Relaxed structures from a DFT study of Na in place of Pb at the head-to-tail 90° domain wall on (101) in tetragonal PbTiO3

They can include metastable forms and reference structures, such as a clean host or a free molecule. Learned potentials proposed many of the starting structures, and made any amorphous part.

The defect with the wall at one place (NaO156Pb51Ti52, charge -1), relaxed in r2SCAN+rVV10:
260
Lattice="5.7218 7.7498 0 -5.7218 7.7498 0 3.1135 -0.0001 37.0891" pbc="T T T"
O 1.33 1.938 0.381
O -1.519 5.812 0.436
O 1.33 5.813 0.381
O 4.203 5.812 0.436
O -1.518 9.687 0.436
O 1.33 9.687 0.381
O 4.203 9.688 0.436
O 1.33 13.562 0.381
O -0.068 3.875 1.805
O -0.068 7.75 1.805
O 5.654 7.75 1.805
O -0.068 11.625 1.805
Ti -0.263 1.938 2.063
Ti -0.263 5.812 2.063
Ti -0.263 9.688 2.063
Ti -0.263 13.562 2.063
Pb 2.493 3.875 2.195
Pb 2.493 7.75 2.196
Pb -3.228 7.75 2.195
Pb 2.493 11.625 2.195
O 1.28 1.938 3.239
O 1.28 5.813 3.239
O 1.28 9.687 3.239
O 1.28 13.562 3.239
O -1.582 5.812 3.254
O 4.14 5.813 3.254
O -1.582 9.688 3.254
O 4.14 9.687 3.254
O 2.596 3.875 4.657
O -3.126 7.75 4.656
O 2.596 7.75 4.657
O 2.596 11.625 4.657
Ti -3.372 5.812 4.93
Ti 2.349 5.812 4.931
Ti -3.372 9.687 4.93
Ti 2.349 9.687 4.931
Pb -0.629 3.875 5.049
Pb 5.093 7.75 5.049
Pb -0.629 7.75 5.048
Pb -0.629 11.625 5.049
O 1.038 1.938 6.104
O -1.814 5.813 6.099
O 1.038 5.813 6.104
O 3.908 5.813 6.1
O -1.814 9.688 6.1
O 1.038 9.687 6.104
O 3.908 9.687 6.1
O 1.038 13.562 6.104
O -0.509 3.875 7.523
O -0.509 7.75 7.523
O 5.213 7.75 7.523
O -0.509 11.625 7.523
Ti -0.76 1.938 7.796
Ti -0.76 5.813 7.795
Ti -0.76 9.687 7.795
Ti -0.76 13.562 7.796
Pb 1.984 3.875 7.925
Pb -3.737 7.75 7.925
Pb 1.984 7.75 7.926
Pb 1.984 11.625 7.925
O 0.804 1.938 8.96
O -2.071 5.812 8.968
O 0.804 5.813 8.962
O 3.652 5.813 8.97
O -2.071 9.688 8.968
O 0.803 9.687 8.962
O 3.652 9.687 8.97
O 0.804 13.562 8.96
O 2.102 3.876 10.387
O -3.621 7.75 10.386
O 2.102 7.75 10.388
O 2.102 11.624 10.387
Ti 1.855 1.939 10.665
Ti 1.854 5.813 10.666
Ti 1.854 9.688 10.666
Ti 1.855 13.562 10.665
Pb -1.123 3.876 10.795
Pb -1.125 7.75 10.794
Pb 4.599 7.75 10.795
Pb -1.123 11.625 10.795
O 0.538 1.938 11.831
O -2.306 5.813 11.826
O 0.539 5.813 11.834
O 3.415 5.813 11.83
O -2.306 9.688 11.826
O 0.539 9.687 11.834
O 3.415 9.688 11.83
O 0.538 13.562 11.831
O -1.008 3.877 13.253
O -1.009 7.75 13.25
O 4.716 7.75 13.255
O -1.008 11.624 13.253
Ti -1.241 5.813 13.538
Ti 4.479 5.813 13.538
Ti -1.241 9.688 13.537
Ti 4.479 9.688 13.538
Pb 1.498 3.884 13.667
Pb -4.224 7.751 13.657
Pb 1.493 7.751 13.664
Pb 1.498 11.618 13.667
O 0.314 1.944 14.686
O -2.568 5.813 14.7
O 0.31 5.819 14.698
O 3.159 5.814 14.71
O -2.568 9.688 14.7
O 0.31 9.682 14.698
O 3.159 9.688 14.71
O 0.314 13.557 14.686
O 1.628 3.884 16.11
O -4.099 7.751 16.097
O 1.639 7.751 16.112
O 1.628 11.618 16.11
Ti 1.452 1.942 16.397
Ti 1.469 5.825 16.42
Ti 1.47 9.678 16.42
Ti 1.452 13.56 16.397
Pb 4.216 3.874 16.512
Pb -1.525 7.752 16.499
Pb 4.205 7.752 16.52
Pb 4.215 11.629 16.512
O -2.758 5.82 17.517
O 2.969 5.816 17.542
O -2.758 9.682 17.517
O 2.97 9.686 17.541
O 0.091 1.946 17.572
O 0.102 5.828 17.596
O 0.102 9.674 17.596
O 0.091 13.557 17.572
O 4.377 3.866 18.944
O 4.395 7.751 18.948
O 4.377 11.637 18.944
O -1.358 7.751 18.955
Ti -1.135 5.824 19.224
Ti 4.513 5.838 19.231
Ti -1.135 9.679 19.224
Ti 4.513 9.665 19.23
Pb -3.944 7.752 19.348
Pb 1.791 3.879 19.352
Na 1.813 7.748 19.392
Pb 1.791 11.625 19.353
O 3.026 1.936 20.395
O 0.173 5.826 20.413
O 3.036 5.785 20.41
O 5.875 5.823 20.396
O 0.173 9.678 20.414
O 3.035 9.719 20.41
O 5.874 9.68 20.396
O 3.026 13.566 20.395
O 1.679 3.869 21.803
O 7.413 7.751 21.805
O 1.679 11.634 21.803
O 1.697 7.751 21.862
Ti 1.953 5.847 22.034
Ti 1.953 9.655 22.034
Ti 1.951 1.945 22.062
Pb -0.768 7.751 22.147
Ti 1.951 13.558 22.062
Pb -0.79 3.87 22.162
Pb 4.927 7.751 22.165
Pb -0.789 11.632 22.162
O 0.373 5.8 23.238
O 3.241 5.813 23.25
O 6.102 5.819 23.243
O 0.373 9.702 23.239
O 3.242 9.69 23.25
O 6.102 9.683 23.243
O 3.246 1.944 23.258
O 3.246 13.559 23.258
O 4.79 3.881 24.671
O -0.926 7.751 24.665
O 4.789 7.751 24.668
O 4.789 11.621 24.67
Ti -0.659 5.813 24.901
Ti 5.06 5.814 24.912
Ti -0.659 9.689 24.901
Ti 5.06 9.688 24.912
Pb 2.322 3.885 25.01
Pb -3.396 7.751 25.019
Pb 2.32 7.751 25.006
Pb 2.322 11.617 25.01
O 3.485 1.938 26.09
O 0.636 5.812 26.1
O 3.484 5.816 26.092
O 6.357 5.815 26.106
O 0.636 9.689 26.1
O 3.484 9.687 26.092
O 6.357 9.687 26.105
O 3.484 13.564 26.09
O 2.18 3.877 27.518
O 2.178 7.751 27.522
O 7.903 7.751 27.519
O 2.18 11.625 27.518
Ti 2.449 1.94 27.759
Ti 2.448 5.815 27.763
Ti 2.448 9.687 27.762
Ti 2.449 13.561 27.759
Pb -0.29 3.877 27.872
Pb -0.291 7.75 27.87
Pb 5.433 7.751 27.875
Pb -0.29 11.624 27.872
O 0.871 5.812 28.942
O 6.595 5.813 28.943
O 0.871 9.689 28.942
O 6.595 9.689 28.943
O 3.747 1.939 28.954
O 3.746 5.814 28.956
O 3.746 9.688 28.955
O 3.747 13.562 28.954
O 5.294 3.875 30.372
O -0.428 7.75 30.37
O 5.295 7.75 30.372
O 5.294 11.625 30.372
Ti -0.163 5.813 30.619
Ti 5.56 5.812 30.619
Ti -0.163 9.688 30.619
Ti 5.56 9.688 30.619
Pb 2.822 3.875 30.73
Pb -2.901 7.75 30.729
Pb 2.822 7.75 30.73
Pb 2.821 11.625 30.729
O 3.985 1.938 31.797
O 1.142 5.813 31.806
O 3.986 5.813 31.798
O 6.864 5.813 31.806
O 1.142 9.687 31.806
O 3.986 9.688 31.798
O 6.864 9.688 31.806
O 3.985 13.563 31.797
O 2.687 3.875 33.224
O 2.686 7.75 33.224
O 8.408 7.75 33.224
O 2.686 11.625 33.224
Ti 2.934 1.938 33.478
Ti 2.935 5.813 33.478
Ti 2.934 9.688 33.478
Ti 2.934 13.563 33.477
Pb 0.201 3.875 33.585
Pb 0.201 7.75 33.585
Pb 5.923 7.75 33.584
Pb 0.201 11.625 33.585
O 1.369 5.812 34.648
O 7.091 5.813 34.648
O 1.369 9.688 34.648
O 7.091 9.688 34.648
O 4.249 1.937 34.665
O 4.249 5.813 34.665
O 4.249 9.688 34.665
O 4.248 13.562 34.665
O 5.776 3.875 36.058
O 0.054 7.75 36.059
O 5.776 7.75 36.058
O 5.776 11.625 36.059
Ti 0.23 5.812 36.333
Ti 5.952 5.813 36.333
Ti 0.23 9.687 36.333
Ti 5.952 9.687 36.333
Pb 3.207 3.875 36.417
Pb -2.515 7.75 36.416
Pb 3.207 7.75 36.417
Pb 3.207 11.625 36.417

The defect with the wall at one place (NaO156Pb51Ti52, charge -1), relaxed in r2SCAN+rVV10:
260
Lattice="5.7218 7.7498 0 -5.7218 7.7498 0 2.8701 -0.0001 37.0891" pbc="T T T"
O 1.336 1.938 0.381
O -1.513 5.813 0.437
O 1.336 5.813 0.381
O 4.209 5.813 0.436
O -1.513 9.688 0.437
O 1.336 9.688 0.381
O 4.209 9.687 0.436
O 1.336 13.562 0.381
O -0.063 3.875 1.805
O -0.063 7.75 1.805
O 5.659 7.75 1.805
O -0.063 11.625 1.805
Ti -0.257 1.938 2.064
Ti -0.257 5.813 2.065
Ti -0.257 9.688 2.064
Ti -0.257 13.562 2.064
Pb 2.5 3.876 2.198
Pb -3.221 7.75 2.198
Pb 2.5 7.75 2.198
Pb 2.501 11.625 2.198
O 1.285 1.938 3.24
O 1.285 5.813 3.24
O 1.285 9.688 3.24
O 1.285 13.562 3.24
O -1.577 5.813 3.254
O 4.146 5.813 3.255
O -1.576 9.688 3.255
O 4.145 9.688 3.254
O 2.601 3.875 4.657
O -3.121 7.75 4.657
O 2.601 7.75 4.657
O 2.601 11.625 4.657
Ti -3.367 5.813 4.933
Ti 2.354 5.813 4.933
Ti -3.367 9.688 4.933
Ti 2.354 9.688 4.933
Pb -0.623 3.875 5.051
Pb -0.624 7.75 5.051
Pb 5.099 7.75 5.051
Pb -0.623 11.625 5.051
O 1.043 1.938 6.105
O -1.809 5.813 6.1
O 1.043 5.813 6.106
O 3.913 5.813 6.1
O -1.809 9.687 6.1
O 1.043 9.687 6.106
O 3.913 9.688 6.1
O 1.043 13.562 6.105
O -0.506 3.876 7.524
O -0.506 7.75 7.524
O 5.216 7.75 7.524
O -0.506 11.625 7.524
Ti -0.757 1.938 7.798
Ti -0.757 5.813 7.798
Ti -0.757 9.687 7.798
Ti -0.756 13.562 7.798
Pb 1.988 3.875 7.928
Pb -3.734 7.75 7.929
Pb 1.988 7.75 7.929
Pb 1.988 11.625 7.928
O 0.806 1.938 8.963
O -2.069 5.812 8.968
O 0.805 5.813 8.965
O 3.654 5.813 8.969
O -2.069 9.688 8.969
O 0.805 9.687 8.965
O 3.653 9.687 8.969
O 0.806 13.562 8.962
O 2.104 3.876 10.389
O -3.619 7.75 10.389
O 2.105 7.75 10.39
O 2.103 11.624 10.389
Ti 1.857 1.939 10.668
Ti 1.856 5.813 10.669
Ti 1.856 9.687 10.669
Ti 1.857 13.561 10.668
Pb -1.12 3.877 10.798
Pb -1.122 7.75 10.799
Pb 4.603 7.75 10.795
Pb -1.12 11.624 10.798
O 0.541 1.94 11.834
O -2.304 5.814 11.827
O 0.545 5.815 11.841
O 3.419 5.812 11.826
O -2.304 9.687 11.827
O 0.545 9.685 11.841
O 3.419 9.689 11.826
O 0.541 13.561 11.834
O -1.008 3.879 13.254
O -1.012 7.751 13.255
O 4.717 7.75 13.252
O -1.008 11.622 13.254
Ti -1.25 5.813 13.541
Ti 4.476 5.813 13.535
Ti -1.25 9.688 13.541
Ti 4.476 9.689 13.535
Pb 1.493 3.888 13.678
Pb -4.227 7.751 13.663
Pb 1.49 7.751 13.677
Pb 1.493 11.614 13.678
O 0.309 1.944 14.692
O -2.579 5.809 14.694
O 0.298 5.822 14.717
O 3.154 5.817 14.697
O -2.579 9.692 14.695
O 0.298 9.68 14.717
O 3.154 9.685 14.697
O 0.308 13.557 14.692
O 1.607 3.888 16.128
O -4.113 7.751 16.108
O 1.617 7.751 16.131
O 1.607 11.614 16.127
Ti 1.404 1.942 16.404
Ti 1.398 5.828 16.439
Ti 1.398 9.675 16.439
Ti 1.404 13.561 16.404
Pb -1.58 3.875 16.522
Pb 4.141 3.878 16.522
Pb -1.585 7.752 16.524
Pb 4.151 7.752 16.514
O -2.778 5.816 17.529
O 2.952 5.817 17.545
O -2.778 9.687 17.529
O 2.952 9.686 17.546
O 0.07 1.938 17.578
O 0.078 5.839 17.629
O 0.077 9.664 17.629
O 0.07 13.565 17.578
O 4.304 3.875 18.944
O 4.316 7.752 18.944
O 4.304 11.628 18.944
O -1.439 7.751 18.97
Ti -1.38 5.827 19.241
Ti 4.26 5.828 19.231
Ti -1.38 9.676 19.242
Ti 4.26 9.674 19.231
Pb 7.136 7.751 19.345
Pb 1.417 3.862 19.352
Na 1.396 7.747 19.367
Pb 1.418 11.64 19.353
O 2.847 1.942 20.403
O -0.02 5.794 20.426
O 2.845 5.806 20.408
O 5.708 5.818 20.379
O -0.02 9.709 20.427
O 2.845 9.698 20.409
O 5.709 9.686 20.379
O 2.847 13.56 20.403
O 1.459 3.87 21.793
O 1.457 7.751 21.847
O 7.188 7.751 21.791
O 1.459 11.633 21.793
Ti 1.709 1.944 22.05
Ti 1.7 5.848 22.023
Ti 1.7 9.653 22.023
Ti 1.709 13.558 22.05
Pb -1.02 7.751 22.138
Pb -1.043 3.875 22.157
Pb 4.676 7.75 22.164
Pb -1.043 11.626 22.158
O 0.138 5.799 23.236
O 2.998 5.818 23.237
O 5.869 5.82 23.237
O 0.138 9.704 23.236
O 2.997 9.685 23.237
O 5.868 9.682 23.237
O 3.007 1.943 23.25
O 3.007 13.56 23.25
O 4.549 3.881 24.663
O -1.165 7.751 24.657
O 4.548 7.751 24.655
O 4.549 11.621 24.662
Ti -0.902 5.814 24.898
Ti 4.82 5.813 24.905
Ti -0.902 9.688 24.898
Ti 4.82 9.688 24.904
Pb 2.08 3.886 25.003
Pb -3.639 7.751 25.011
Pb 2.078 7.75 24.998
Pb 2.08 11.615 25.003
O 3.244 1.938 26.084
O 0.394 5.812 26.096
O 3.244 5.817 26.085
O 6.116 5.816 26.099
O 0.394 9.69 26.096
O 3.243 9.685 26.084
O 6.116 9.686 26.098
O 3.244 13.564 26.084
O 1.941 3.877 27.512
O 1.938 7.75 27.516
O 7.663 7.751 27.513
O 1.941 11.624 27.512
Ti 2.209 1.94 27.755
Ti 2.208 5.815 27.757
Ti 2.208 9.686 27.757
Ti 2.209 13.561 27.755
Pb -0.53 3.877 27.869
Pb -0.531 7.75 27.869
Pb 5.192 7.75 27.872
Pb -0.531 11.624 27.87
O 3.507 1.939 28.949
O 0.632 5.812 28.939
O 3.506 5.813 28.95
O 6.355 5.812 28.939
O 0.632 9.689 28.939
O 3.506 9.687 28.95
O 6.355 9.689 28.939
O 3.507 13.562 28.949
O 5.056 3.875 30.368
O -0.666 7.75 30.366
O 5.056 7.75 30.367
O 5.055 11.625 30.368
Ti -0.402 5.813 30.617
Ti 5.321 5.812 30.617
Ti -0.402 9.687 30.617
Ti 5.321 9.688 30.616
Pb 2.582 3.875 30.729
Pb -3.14 7.75 30.728
Pb 2.583 7.75 30.729
Pb 2.582 11.625 30.728
O 3.747 1.937 31.795
O 0.903 5.813 31.803
O 3.747 5.813 31.795
O 6.625 5.813 31.803
O 0.903 9.687 31.803
O 3.747 9.687 31.795
O 6.625 9.688 31.803
O 3.747 13.563 31.794
O 2.449 3.875 33.222
O 2.448 7.75 33.222
O 8.17 7.75 33.222
O 2.448 11.625 33.222
Ti 2.696 1.938 33.477
Ti 2.696 5.813 33.477
Ti 2.696 9.688 33.477
Ti 2.696 13.562 33.477
Pb -0.037 3.875 33.586
Pb -0.037 7.75 33.586
Pb 5.685 7.75 33.585
Pb -0.037 11.625 33.586
O 1.132 5.812 34.647
O 6.853 5.813 34.647
O 1.132 9.688 34.647
O 6.853 9.687 34.647
O 4.011 1.937 34.663
O 4.011 5.813 34.664
O 4.011 9.688 34.663
O 4.011 13.562 34.663
O 5.538 3.875 36.058
O -0.183 7.75 36.058
O 5.538 7.75 36.058
O 5.538 11.625 36.058
Ti -0.006 5.812 36.333
Ti 5.715 5.813 36.333
Ti -0.007 9.687 36.333
Ti 5.715 9.688 36.333
Pb 2.97 3.875 36.418
Pb -2.751 7.75 36.418
Pb 2.97 7.75 36.418
Pb 2.97 11.625 36.418

The defect with the wall at one place (NaO156Pb51Ti52, charge -1), relaxed in r2SCAN+rVV10:
260
Lattice="5.7218 7.7498 0 -5.7218 7.7498 0 2.6089 -0.0001 37.0891" pbc="T T T"
O 1.33 1.938 0.378
O -1.518 5.813 0.434
O 1.33 5.813 0.378
O 4.204 5.813 0.434
O -1.518 9.688 0.434
O 1.33 9.688 0.378
O 4.204 9.688 0.434
O 1.33 13.563 0.378
O -0.067 3.875 1.802
O -0.067 7.75 1.802
O 5.655 7.75 1.802
O -0.067 11.625 1.802
Ti -0.262 1.938 2.06
Ti -0.262 5.813 2.061
Ti -0.262 9.688 2.061
Ti -0.262 13.563 2.06
Pb 2.495 3.875 2.193
Pb -3.227 7.75 2.193
Pb 2.495 7.75 2.193
Pb 2.495 11.625 2.193
O 1.281 1.938 3.237
O 1.281 5.813 3.237
O 1.281 9.688 3.237
O 1.281 13.563 3.237
O -1.581 5.813 3.252
O 4.141 5.813 3.251
O -1.581 9.688 3.252
O 4.141 9.688 3.251
O 2.597 3.875 4.654
O -3.124 7.75 4.654
O 2.598 7.75 4.654
O 2.597 11.625 4.654
Ti -3.371 5.813 4.928
Ti 2.351 5.813 4.928
Ti -3.371 9.688 4.928
Ti 2.351 9.688 4.928
Pb -0.628 3.876 5.046
Pb -0.628 7.75 5.046
Pb 5.094 7.75 5.046
Pb -0.628 11.625 5.046
O 1.04 1.938 6.102
O -1.812 5.813 6.097
O 1.04 5.813 6.103
O 3.91 5.812 6.097
O -1.812 9.688 6.097
O 1.04 9.687 6.103
O 3.91 9.688 6.097
O 1.04 13.562 6.102
O -0.507 3.876 7.521
O -0.508 7.75 7.521
O 5.214 7.75 7.521
O -0.507 11.624 7.521
Ti -0.758 1.938 7.792
Ti -0.759 5.813 7.794
Ti -0.759 9.687 7.794
Ti -0.758 13.562 7.792
Pb 1.986 3.876 7.924
Pb -3.736 7.75 7.924
Pb 1.986 7.75 7.923
Pb 1.986 11.625 7.924
O 0.805 1.938 8.96
O -2.07 5.813 8.966
O 0.804 5.814 8.962
O 3.653 5.813 8.965
O -2.07 9.688 8.966
O 0.804 9.687 8.962
O 3.653 9.688 8.965
O 0.805 13.562 8.96
O 2.105 3.876 10.385
O -3.619 7.75 10.386
O 2.107 7.75 10.386
O 2.105 11.624 10.385
Ti 1.857 1.94 10.663
Ti 1.857 5.814 10.664
Ti 1.857 9.687 10.664
Ti 1.857 13.561 10.663
Pb -1.118 3.878 10.793
Pb -1.121 7.75 10.796
Pb 4.604 7.75 10.789
Pb -1.119 11.623 10.793
O 0.543 1.942 11.831
O -2.303 5.814 11.825
O 0.548 5.817 11.839
O 3.422 5.811 11.82
O -2.303 9.687 11.825
O 0.548 9.684 11.839
O 3.422 9.69 11.82
O 0.543 13.559 11.831
O -1.003 3.88 13.25
O 4.724 7.751 13.246
O -1.003 11.621 13.25
O -1.012 7.751 13.253
Ti -1.254 5.813 13.538
Ti 4.478 5.813 13.527
Ti -1.254 9.688 13.538
Ti 4.478 9.689 13.526
Pb 1.493 3.89 13.676
Pb -4.224 7.751 13.66
Pb 1.492 7.751 13.673
Pb 1.493 11.612 13.676
O 0.313 1.943 14.688
O -2.578 5.805 14.693
O 0.297 5.821 14.716
O 3.159 5.819 14.688
O -2.578 9.696 14.693
O 0.297 9.68 14.716
O 3.159 9.683 14.688
O 0.313 13.559 14.688
O 1.604 3.89 16.131
O -4.109 7.751 16.11
O 1.612 7.751 16.126
O 1.604 11.612 16.131
Ti 1.384 1.941 16.396
Ti 1.357 5.83 16.434
Ti 1.357 9.672 16.434
Ti 1.384 13.562 16.396
Pb -1.621 3.872 16.532
Pb 4.12 7.751 16.511
Pb -1.621 11.63 16.532
Pb -1.607 7.751 16.55
O -2.784 5.811 17.541
O 2.939 5.821 17.546
O -2.784 9.691 17.541
O 2.938 9.681 17.546
O 0.064 1.932 17.566
O 0.067 5.847 17.628
O 0.066 9.655 17.628
O 0.064 13.571 17.566
O -1.481 3.866 18.957
O -1.512 7.751 18.995
O 4.253 7.751 18.953
O -1.481 11.637 18.958
Pb 1.068 3.872 19.344
Ti -1.62 5.836 19.277
Ti 4.032 5.826 19.254
Pb 6.804 7.751 19.341
Ti -1.62 9.666 19.277
Ti 4.032 9.677 19.253
Pb 1.068 11.63 19.344
Na 1.017 7.749 19.375
O 2.699 1.939 20.441
O -0.185 5.768 20.441
O 2.672 5.837 20.425
O 5.558 5.819 20.389
O -0.185 9.735 20.441
O 2.672 9.666 20.425
O 5.558 9.683 20.389
O 2.699 13.563 20.441
O 1.255 3.869 21.808
O 6.973 7.751 21.809
O 1.255 11.633 21.808
O 1.22 7.751 21.854
Ti 1.425 5.846 22.024
Ti 1.425 9.655 22.024
Ti 1.441 1.945 22.055
Ti 1.441 13.557 22.055
Pb 4.391 3.866 22.172
Pb -1.309 7.751 22.154
Pb 4.391 7.75 22.182
Pb 4.391 11.635 22.171
O -0.109 5.796 23.246
O 2.748 5.823 23.236
O 5.624 5.818 23.247
O -0.109 9.706 23.246
O 2.748 9.68 23.236
O 5.624 9.684 23.247
O 2.761 1.942 23.258
O 2.761 13.56 23.258
O 4.289 3.881 24.663
O -1.421 7.751 24.657
O 4.292 7.751 24.654
O 4.288 11.62 24.663
Ti -1.171 5.814 24.903
Ti 4.553 5.812 24.907
Ti -1.171 9.687 24.903
Ti 4.553 9.689 24.907
Pb 1.809 3.887 24.996
Pb -3.91 7.751 25.004
Pb 1.808 7.75 24.99
Pb 1.809 11.614 24.995
O 2.982 1.937 26.087
O 0.129 5.811 26.099
O 2.981 5.818 26.085
O 5.852 5.815 26.101
O 0.129 9.69 26.099
O 2.981 9.684 26.085
O 5.851 9.687 26.101
O 2.982 13.564 26.087
O 1.676 3.877 27.511
O 1.672 7.75 27.516
O 7.396 7.751 27.514
O 1.676 11.624 27.511
Ti 1.942 1.94 27.754
Ti 1.941 5.815 27.755
Ti 1.941 9.686 27.755
Ti 1.942 13.561 27.754
Pb -0.797 3.877 27.869
Pb -0.797 7.75 27.868
Pb 4.926 7.75 27.871
Pb -0.797 11.624 27.869
O 3.241 1.939 28.949
O 0.367 5.811 28.939
O 3.24 5.814 28.949
O 6.089 5.812 28.939
O 0.367 9.689 28.939
O 3.24 9.687 28.948
O 6.089 9.689 28.939
O 3.241 13.562 28.949
O 4.789 3.875 30.368
O -0.932 7.75 30.366
O 4.79 7.75 30.367
O 4.789 11.625 30.368
Ti -0.668 5.813 30.616
Ti 5.055 5.812 30.616
Ti -0.668 9.688 30.616
Ti 5.055 9.688 30.615
Pb 2.317 3.875 30.725
Pb -3.405 7.75 30.724
Pb 2.317 7.75 30.725
Pb 2.317 11.625 30.725
O 3.481 1.937 31.793
O 0.637 5.813 31.802
O 3.481 5.813 31.793
O 6.359 5.813 31.802
O 0.637 9.687 31.802
O 3.481 9.687 31.793
O 6.359 9.688 31.802
O 3.481 13.563 31.793
O 2.182 3.875 33.22
O 2.182 7.75 33.221
O 7.904 7.75 33.22
O 2.182 11.625 33.22
Ti 2.43 1.938 33.474
Ti 2.43 5.813 33.474
Ti 2.43 9.688 33.474
Ti 2.43 13.563 33.474
Pb -0.303 3.875 33.582
Pb -0.303 7.75 33.582
Pb 5.419 7.75 33.582
Pb -0.303 11.625 33.582
O 0.865 5.812 34.645
O 6.587 5.812 34.645
O 0.865 9.688 34.645
O 6.587 9.688 34.645
O 3.744 1.938 34.661
O 3.744 5.813 34.661
O 3.744 9.688 34.661
O 3.744 13.562 34.661
O 5.271 3.875 36.056
O -0.45 7.75 36.055
O 5.272 7.75 36.055
O 5.271 11.625 36.056
Ti -0.273 5.813 36.33
Ti 5.448 5.813 36.33
Ti -0.273 9.688 36.33
Ti 5.448 9.688 36.33
Pb 2.704 3.875 36.414
Pb -3.018 7.75 36.414
Pb 2.704 7.75 36.414
Pb 2.704 11.625 36.414
